Relaxed surfaces of Bi7TlIrIn3Ta4O28 (P1)

Miller indices refer to the conventional cell with roughly a = 7.6 Å, b = 7.6 Å, c = 10.8 Å, alpha = 90.2°, beta = 90.7°, gamma = 90.2°. A slab's termination, or an adsorbate's site, needn't be the most stable one. Unless it was free, the lattice is the bulk crystal's, which may come from another functional.

A (010) slab (14 Bi, 6 In, 2 Ir, 56 O, 8 Ta and 2 Tl atoms), relaxed in r2SCAN with the first 36 atoms held:
88
Lattice="7.5172 0 0 0.0701 10.7881 0 0 0 28.9441" pbc="T T F"
Ir 1.774 2.64 11.607
In 5.568 2.658 11.577
O 3.623 10.25 11.619
O 3.611 3.575 11.751
O 7.373 9.113 11.88
Bi 1.946 8.124 11.967
O 1.324 3.913 13.148
O 5.893 4.152 13.086
O 5.131 1.246 13.156
O 2.242 1.469 13.238
Bi 3.872 5.092 13.26
Ta 7.411 5.42 13.414
Ta 3.624 0.099 13.491
O 1.41 6.744 13.607
O 2.349 9.339 13.72
Bi 7.119 10.527 13.711
O 6.101 6.679 13.874
O 5.177 9.539 13.879
Bi 1.66 2.813 15.066
O 3.53 4.035 15.236
O 0.086 4.653 15.297
O 7.427 9.03 15.283
O 3.551 0.56 15.409
In 1.766 8.042 15.411
In 5.556 8.061 15.425
O 3.672 7.114 15.516
O 7.273 1.295 15.628
Bi 5.397 2.525 15.757
O 1.373 6.541 16.902
O 2.137 9.503 16.942
O 5.923 6.564 17.001
Bi 3.745 5.64 17.061
O 5.013 9.349 17.118
Ta 7.524 5.223 17.247
Ta 3.621 10.661 17.324
O 5.889 3.917 17.381
O 7.446 8.519 7.143
O 3.704 7.29 7.728
O 0.202 4.443 7.825
O 3.818 0.745 7.899
In 1.712 8.021 7.946
In 5.645 8.1 7.927
Bi 1.665 2.817 8.04
O 3.593 4.026 8.047
Bi 5.366 2.483 8.125
O 7.366 1.475 8.258
O 6.076 6.527 9.214
O 2.169 9.612 9.197
O 1.522 6.452 9.3
Bi 3.697 5.657 9.354
O 5.1 9.362 9.495
Ta 7.439 5.194 9.559
Ta 3.723 10.734 9.593
Bi 0.125 0.218 9.902
O 5.963 3.91 9.851
O 5.085 1.347 10.004
O 1.365 3.777 10.027
O 2.128 1.318 10.072
O 7.513 1.719 11.502
O 7.503 5.727 11.504
O 3.948 7.021 11.658
Tl 5.608 8.141 11.665
O 4.85 1.41 17.519
Bi 0.117 0.015 17.673
O 1.123 3.772 17.795
O 2.049 1.164 17.959
In 5.307 2.735 19.105
O 7.54 5.878 19.093
O 7.32 1.783 19.156
O 3.772 10.155 19.244
Tl 5.581 7.99 19.345
Ir 1.575 2.569 19.368
O 3.257 3.494 19.434
O 7.317 9.937 19.757
O 5.52 4.621 19.94
O 3.366 6.559 19.935
Bi 1.663 7.872 20.02
O 4.961 1.473 20.714
O 2.14 1.357 20.791
O 0.829 3.75 20.898
Ta 7.22 5.238 20.939
Ta 3.55 10.729 20.979
Bi 3.854 4.931 21.199
Bi 6.745 0.41 21.343
O 2.383 9.343 21.448
O 0.783 6.717 21.504
O 5.081 10.056 21.914
O 5.905 5.336 22.257

A (010) slab (14 Bi, 6 In, 2 Ir, 56 O, 8 Ta and 2 Tl atoms), relaxed in r2SCAN with the first 44 atoms held:
88
Lattice="7.5172 0 0 0.0701 10.7881 0 0 0 30.9449" pbc="T T F"
O 1.41 6.744 11.73
O 2.349 9.339 11.843
Bi 7.119 10.527 11.834
O 6.101 6.679 11.997
O 5.177 9.539 12.002
Bi 1.66 2.813 13.189
O 3.53 4.035 13.359
O 0.086 4.653 13.42
O 7.427 9.03 13.406
O 3.551 0.56 13.533
In 1.766 8.042 13.534
In 5.556 8.061 13.549
O 3.672 7.114 13.639
O 7.273 1.295 13.751
Bi 5.397 2.525 13.881
O 1.373 6.541 15.025
O 5.923 6.564 15.124
O 2.137 9.503 15.066
Bi 3.745 5.64 15.184
O 5.013 9.349 15.241
Ta 7.524 5.223 15.37
Ta 3.621 10.661 15.447
O 5.889 3.917 15.504
Bi 0.136 0.161 15.608
O 4.908 1.369 15.659
O 2.054 1.239 15.852
O 1.183 3.874 15.879
Tl 5.657 7.951 17.086
O 7.388 1.676 17.207
O 3.875 6.904 17.201
Ir 1.695 2.613 17.346
In 5.489 2.631 17.315
O 7.362 5.829 17.263
O 3.544 10.223 17.358
O 3.532 3.548 17.49
O 7.294 9.086 17.619
Bi 1.867 8.097 17.706
O 5.814 4.125 18.824
O 5.052 1.219 18.894
O 1.245 3.886 18.887
O 2.163 1.442 18.977
Bi 3.793 5.065 18.999
Ta 3.545 0.072 19.23
Ta 7.332 5.393 19.153
O 2.285 9.871 7.247
O 5.129 9.417 7.418
Bi 0.424 0.171 7.88
Tl 5.476 7.061 7.921
Ta 3.901 10.619 7.995
O 4.962 1.393 8.05
O 2.207 1.306 8.39
O 0.057 2.297 9.183
In 5.379 2.619 9.613
O 0.232 6.119 9.601
O 3.311 3.6 9.691
O 3.699 6.908 9.74
O 0.246 9.96 9.722
Ir 1.779 2.563 9.845
O 3.696 10.126 9.783
Bi 1.81 7.911 9.907
O 5.841 4.337 10.714
O 5.002 1.305 11.229
O 2.102 1.436 11.28
O 1.173 3.849 11.299
Bi 4.039 5.529 11.335
Ta 7.451 5.473 11.305
Ta 3.717 10.701 11.643
O 1.343 6.706 19.336
O 2.268 9.306 19.497
Bi 7.076 10.542 19.527
O 5.119 9.536 19.744
O 6.056 6.602 19.785
Bi 1.512 2.66 20.784
O 7.112 1.547 20.961
O 3.387 4.257 21.014
O 0.116 4.556 20.988
O 3.509 0.759 21.05
Bi 5.156 2.469 21.149
In 1.648 7.97 21.093
In 5.562 8.048 21.242
O 7.385 9.089 21.164
O 3.61 7.316 21.476
O 1.039 6.654 22.529
O 5.505 4.127 22.638
Ta 7.241 5.297 22.756
Bi 3.809 5.579 22.804
O 5.741 6.684 22.933
O 0.531 4.329 23.971

A (01-1) slab (14 Bi, 6 In, 2 Ir, 56 O, 8 Ta and 2 Tl atoms), relaxed in r2SCAN with the first 36 atoms held:
88
Lattice="7.5172 0 0 0.1491 13.2274 0 0 0 26.258" pbc="T T F"
Bi 4.03 6.529 10.969
Bi 1.818 3.626 11.132
Tl 5.894 9.99 11.066
Ta 7.569 6.709 11.284
Ta 3.858 13.15 11.287
Bi 5.555 2.993 11.533
Bi 0.294 0.066 11.584
Bi 2.104 9.753 11.657
O 3.688 4.528 11.975
O 1.568 7.68 12.203
O 7.531 10.612 12.155
O 5.066 1.024 12.321
O 2.212 0.806 12.404
O 0.244 4.998 12.381
O 6.259 7.474 12.384
O 3.781 11.691 12.597
O 6.047 3.196 13.661
O 0.029 0.384 13.764
O 2.507 9.737 13.79
O 1.341 2.945 13.943
O 3.83 6.884 13.977
O 5.335 9.809 14.034
Ta 0.165 4.341 14.304
Ir 1.853 1.07 14.417
In 5.647 1.102 14.402
Bi 3.903 4.79 14.392
In 1.924 7.703 14.426
In 5.714 7.711 14.449
Bi 7.277 10.714 14.467
Ta 3.852 11.135 14.494
O 1.531 5.617 14.78
O 6.081 5.579 14.875
O 7.585 8.584 14.89
O 5.359 12.266 14.88
O 3.69 1.752 15.073
O 2.47 12.4 15.076
O 2.357 1.028 7.626
O 1.379 7.252 7.641
O 6.075 7.468 7.576
O 0.145 4.742 7.663
O 3.8 11.248 7.664
O 5.164 0.928 7.938
O 4.92 3.5 7.862
Bi 4.043 8.962 7.866
O 1.23 10.066 7.884
Bi 7.213 1.78 8.069
In 5.715 5.458 8.133
Ta 0.111 8.568 8.141
O 6.061 9.933 8.102
In 2.003 12.082 8.145
O 7.596 12.851 8.105
In 5.651 12.017 8.225
Ir 1.794 5.436 8.305
Ta 3.653 2.164 8.382
O 3.728 5.973 8.817
O 2.291 3.562 8.896
O 3.555 8.624 9.845
O 0.179 8.22 9.98
O 3.721 1.784 10.237
O 7.349 1.963 10.226
O 6.149 5.833 10.219
O 2.334 12.535 10.225
O 5.218 12.452 10.227
O 1.669 5.686 10.253
O 7.528 3.711 16.073
O 1.32 1.244 16.277
O 3.885 10.466 16.349
O 5.983 1.464 16.462
O 5.022 7.791 16.497
O 2.163 7.884 16.495
O 3.98 4.634 16.622
O 7.156 10.746 16.737
Bi 4.08 2.069 17.272
Tl 5.694 5.565 17.375
Bi 0.366 8.725 17.535
Bi 1.692 12.641 17.459
Ta 7.494 2.419 17.642
Bi 1.938 5.438 17.586
Bi 5.293 11.443 17.703
Ta 3.704 8.477 17.781
O 3.512 0.036 17.899
O 7.46 6.355 18.008
O 1.493 3.421 18.267
O 6.028 3.283 18.401
O 2.145 9.499 18.432
O 0.301 0.792 18.574
O 3.543 6.833 18.654
O 4.992 9.583 18.685

A (100) slab (14 Bi, 6 In, 2 Ir, 56 O, 8 Ta and 2 Tl atoms), relaxed in r2SCAN with the first 37 atoms held:
88
Lattice="7.616 0 0 0.039 10.7882 0 0 0 29.7881" pbc="T T F"
O 1.828 0.432 12.442
O 5.467 6.634 12.426
Ta 7.531 0 12.497
O 1.984 7.106 12.474
O 5.653 10.108 12.472
Ta 3.735 10.576 12.528
O 5.735 3.553 12.551
Bi 7.284 5.021 12.65
Bi 3.485 5.582 12.741
O 1.68 3.749 12.793
O 0.146 9.283 13.846
O 7.315 1.304 13.894
O 4.073 1.125 14.023
O 3.38 9.421 14.024
Bi 5.975 8.13 14.308
In 5.621 2.595 14.428
In 1.792 8.011 14.435
Tl 1.542 2.692 14.566
O 7.199 4.084 14.821
O 3.292 6.51 14.766
O 7.588 6.73 14.809
O 4.069 3.979 14.967
Bi 3.882 0.124 15.957
O 2.054 1.544 16.202
O 5.83 9.349 16.191
O 5.456 1.615 16.291
O 1.709 4.802 16.287
Ta 3.601 5.231 16.28
O 1.667 8.954 16.34
Ta 7.433 5.414 16.433
O 5.484 5.989 16.496
Bi 0.071 10.473 16.597
O 0.318 6.753 17.623
O 3.325 6.729 17.716
O 3.773 3.897 17.789
O 7.068 4.088 17.787
Bi 5.243 7.821 18.08
O 3.924 4.657 7.071
Bi 4.143 0.364 8.054
O 1.602 5.262 8.445
O 5.427 1.767 8.726
Ta 3.626 5.216 8.688
O 5.635 5.939 8.789
O 1.622 8.787 8.846
O 5.36 9.647 8.916
Bi 0.337 10.456 9.049
O 2.255 0.817 9.171
Ta 7.485 5.504 9.159
O 3.77 3.814 9.955
O 3.383 6.844 9.992
O 7.261 4.064 10.272
O 0.243 6.835 10.327
Bi 5.212 8.057 10.398
In 5.633 2.56 10.624
Ir 1.839 8.048 10.633
Bi 2.153 2.307 10.775
O 7.259 1.171 10.963
O 0.377 9.437 10.998
O 3.407 9.192 11.135
O 3.997 1.394 11.355
Ir 1.81 7.998 18.114
In 5.565 2.613 18.177
Bi 2.126 2.525 18.476
O 0.305 9.331 18.46
O 7.031 1.042 18.561
O 3.335 9.134 18.607
O 3.875 1.267 18.756
O 1.826 6.982 19.756
O 1.738 0.374 19.984
O 5.539 9.947 20.026
Ta 7.519 10.67 20.048
O 5.482 3.605 20.076
O 5.493 6.896 20.105
Bi 3.409 5.415 20.226
Ta 3.679 10.573 20.276
O 1.819 3.797 20.355
Bi 7.307 4.92 20.609
O 0.121 9.101 21.272
O 7.16 1.039 21.481
O 3.14 9.237 21.458
O 4.062 1.079 21.6
In 5.61 2.37 21.726
In 1.693 7.732 21.733
Bi 5.936 8.041 21.821
O 3.064 6.224 22.111
O 7.488 6.635 22.169
O 6.944 3.778 22.374
Tl 1.497 2.45 22.634

A (011) slab (14 Bi, 6 In, 2 Ir, 56 O, 8 Ta and 2 Tl atoms), relaxed in r2SCAN with the first 35 atoms held:
88
Lattice="7.5172 0 0 -0.0089 13.1832 0 0 0 27.3612" pbc="T T F"
Ta 7.341 2.176 11.702
Bi 3.802 1.82 11.766
In 1.696 5.47 11.817
In 5.486 5.494 11.818
Bi 0.136 9.041 11.831
Ir 1.695 12.046 11.834
In 5.489 12.043 11.798
Ta 3.551 8.713 11.866
O 5.823 0.951 12.167
O 2.067 7.547 12.224
O 7.388 11.201 12.261
O 1.254 0.792 12.356
O 3.602 4.773 12.439
O 4.943 7.523 12.455
O 0.016 2.638 13.682
O 3.474 9.459 13.679
O 2.163 12.032 13.842
O 1.302 5.105 13.902
O 5.052 11.802 13.903
O 3.46 2.098 13.989
O 5.853 5.182 13.97
O 7.224 8.681 14.549
Bi 1.59 1.002 14.557
Bi 3.675 4.462 14.552
Tl 5.587 7.447 14.769
Ta 3.545 11.06 14.839
Ta 7.454 4.229 14.945
Bi 1.797 7.925 15.191
Bi 6.97 10.894 15.226
Bi 5.327 1.166 15.288
O 3.805 6.659 15.469
O 5.819 3.24 15.809
O 7.203 0.088 15.892
O 2.2 9.929 15.92
O 5.028 10.183 15.934
O 4.782 6.796 7.479
O 1.415 0.437 7.648
O 7.095 11.356 7.626
O 6.074 1.002 7.689
Bi 1.284 9.664 7.828
O 1.984 7.58 7.892
O 7.125 4.217 8.365
O 3.058 10.683 8.351
Ta 7.312 13.042 8.485
Ta 3.448 6.731 8.724
Tl 5.592 2.862 8.769
Bi 3.068 12.814 8.806
Bi 6.792 6.281 8.865
Bi 1.654 3.258 8.983
Bi 5.475 10.165 9.006
O 3.695 2.279 9.376
O 2.308 5.269 9.399
O 7.477 9.211 9.574
O 5.839 12.157 9.711
O 4.984 5.62 9.755
O 7.436 1.528 9.893
O 1.26 12.323 9.874
O 3.744 8.083 9.976
O 7.372 6.136 11.018
O 1.33 3.4 11.121
O 4.957 10.036 11.18
O 3.493 12.872 11.303
O 5.993 3.445 11.381
O 2.066 10.054 11.478
O 7.107 5.929 16.084
O 3.463 12.589 16.05
O 1.108 3.634 16.255
O 4.863 1.283 17.338
O 1.507 7.445 17.273
O 7.319 10.438 17.427
O 1.881 1.333 17.537
O 3.426 4.126 17.748
Ta 7.265 6.314 17.93
In 5.37 3.223 17.977
In 1.81 10.029 17.992
Bi 0.078 0.239 18.1
Ir 1.56 3.262 18.071
Bi 3.251 6.309 18.141
In 5.328 9.836 18.053
Ta 3.558 0.003 18.266
O 6.426 7.909 18.31
O 7.274 2.433 18.493
O 5.912 5.175 18.509
O 3.483 8.951 18.524
O 1.91 12.058 18.488
O 4.775 11.788 18.588
O 1.29 5.33 18.71
O 3.666 1.068 19.676

A (011) slab (28 Bi, 12 In, 4 Ir, 112 O, 16 Ta and 4 Tl atoms), relaxed in r2SCAN with the first 70 atoms held:
176
Lattice="13.1832 0 0 0.0102 15.0344 0 0 0 27.5262" pbc="T T F"
Ta 10.982 0.099 11.705
Ta 10.987 7.616 11.705
In 7.667 1.944 11.801
In 1.118 1.952 11.821
Bi 10.628 3.638 11.769
In 1.097 5.742 11.82
Ir 7.673 5.738 11.836
Bi 4.669 7.3 11.834
In 1.123 9.469 11.821
In 7.672 9.461 11.801
Bi 10.633 11.155 11.769
In 1.102 13.259 11.82
Ir 7.678 13.255 11.836
Bi 4.674 14.817 11.834
Ta 4.338 3.884 11.869
Ta 4.343 11.401 11.869
O 9.758 1.618 12.17
O 3.174 5.369 12.226
O 9.763 9.135 12.17
O 3.179 12.886 12.226
O 6.824 0.045 12.264
O 6.829 7.562 12.264
O 0.399 3.836 12.442
O 9.603 6.187 12.358
O 0.404 11.353 12.442
O 9.608 13.704 12.358
O 3.147 2.493 12.458
O 3.153 10.01 12.458
O 5.085 3.961 13.682
O 11.449 7.424 13.685
O 5.09 11.478 13.682
O 11.454 14.941 13.685
O 7.659 5.27 13.844
O 7.664 12.787 13.844
O 7.427 2.381 13.905
O 0.732 6.135 13.904
O 7.432 9.898 13.905
O 0.737 13.652 13.904
O 0.806 1.585 13.972
O 10.907 3.98 13.992
O 0.811 9.102 13.972
O 10.912 11.497 13.992
O 4.304 0.211 14.552
Bi 0.088 3.764 14.554
Bi 9.812 5.85 14.559
O 4.309 7.728 14.552
Bi 0.093 11.281 14.554
Bi 9.817 13.367 14.559
Tl 3.071 1.849 14.772
Ta 6.686 3.888 14.841
Tl 3.076 9.367 14.772
Ta 6.691 11.406 14.841
Ta 13.04 7.501 14.948
Ta 13.045 15.019 14.948
Bi 6.517 0.464 15.229
Bi 3.551 5.638 15.194
Bi 6.522 7.981 15.229
Bi 3.557 13.156 15.194
Bi 9.974 2.114 15.29
Bi 9.979 9.631 15.29
O 2.284 3.632 15.471
O 2.29 11.149 15.471
O 12.047 1.62 15.811
O 12.053 9.137 15.811
O 8.894 0.238 15.895
O 5.808 2.407 15.937
O 5.555 5.234 15.923
O 8.899 7.755 15.895
O 5.813 9.924 15.937
O 5.56 12.752 15.923
O 2.261 3.272 7.277
Tl 12.236 9.492 7.427
O 2.966 10.915 7.423
O 9.606 1.323 7.547
O 7.577 6.88 7.56
O 9.573 8.908 7.615
O 9.572 13.51 7.677
Bi 9.115 11.283 7.79
O 7.023 14.879 7.76
Tl 12.459 2.195 7.851
O 0.206 11.795 8.068
Bi 8.956 3.285 8.211
O 0.024 0.037 8.52
O 6.759 3.924 8.469
O 0.155 7.43 8.458
O 7.118 11.452 8.498
Ta 8.801 14.974 8.529
O 2.917 5.792 8.56
Bi 5.986 5.874 8.71
Ta 8.688 7.794 8.77
Ta 1.95 11.409 8.805
Bi 5.922 13.361 8.799
Ta 2.299 3.997 8.884
Bi 2.222 7.777 8.897
Bi 11.996 13.301 8.863
Bi 12.157 5.807 9.028
Bi 2.045 0.243 9.092
Bi 5.714 2.107 9.054
Bi 5.464 9.868 9.088
O 10.43 11.298 9.403
O 10.535 3.649 9.504
O 7.894 1.751 9.554
O 0.703 4.81 9.709
O 7.629 9.019 9.664
O 1.859 13.11 9.712
O 4.772 0.056 9.768
O 1.538 2.327 9.761
O 4.78 7.838 9.779
O 1.395 9.912 9.785
O 3.946 3.674 9.901
O 10.255 7.367 9.88
O 7.759 6.211 9.967
O 3.847 11.249 9.964
O 7.702 13.816 9.971
O 10.175 14.974 9.973
O 1.866 7.541 11.038
O 12.23 13.604 11.116
O 1.875 0.112 11.239
O 5.719 2.488 11.211
O 12.197 6.14 11.166
O 5.757 10.109 11.223
O 5.705 5.379 11.322
O 5.725 12.889 11.351
O 12.271 1.399 11.46
O 12.281 8.909 11.474
O 8.447 3.957 11.565
O 8.47 11.459 11.611
O 8.245 3.918 16.034
O 1.616 0.228 16.057
O 1.448 7.699 16.11
O 8.239 11.553 16.091
O 12.258 6.293 16.164
O 12.366 13.862 16.233
O 3.246 9.357 17.116
O 3.211 5.978 17.277
O 3.269 13.418 17.323
O 6.085 0.12 17.405
O 10.056 2.458 17.417
O 6.063 7.617 17.401
O 10.053 10.171 17.486
O 10.107 5.51 17.591
O 12.784 11.575 17.698
O 12.9 4.041 17.762
Ta 1.945 0.132 17.927
In 12.087 2.08 17.914
In 12.127 9.546 17.932
Bi 2.379 11.247 17.899
Ta 8.567 11.451 17.939
In 5.501 5.648 18.016
Ir 12.073 5.894 18.026
Ta 2.141 7.756 18.013
In 5.243 9.43 18.049
O 10.068 12.911 17.995
In 5.439 13.23 17.981
In 5.393 2.071 18.067
Bi 1.933 4.234 18.112
Bi 9.022 7.273 18.098
Bi 9.096 14.949 18.106
O 11.302 0.1 18.305
Ta 8.735 3.833 18.28
Ir 12.082 13.29 18.273
O 0.891 1.626 18.371
O 7.584 5.469 18.436
O 11.238 7.702 18.437
O 7.526 12.988 18.447
O 3.584 0.877 18.452
O 4.504 3.905 18.52
O 0.935 6.21 18.535
O 7.356 10.208 18.523
O 7.369 2.567 18.58
O 0.911 9.099 18.565
O 4.534 11.374 18.554
O 0.88 13.774 18.603
O 3.643 7.911 19.085
O 9.712 3.755 19.741
O 11.865 12.984 19.979
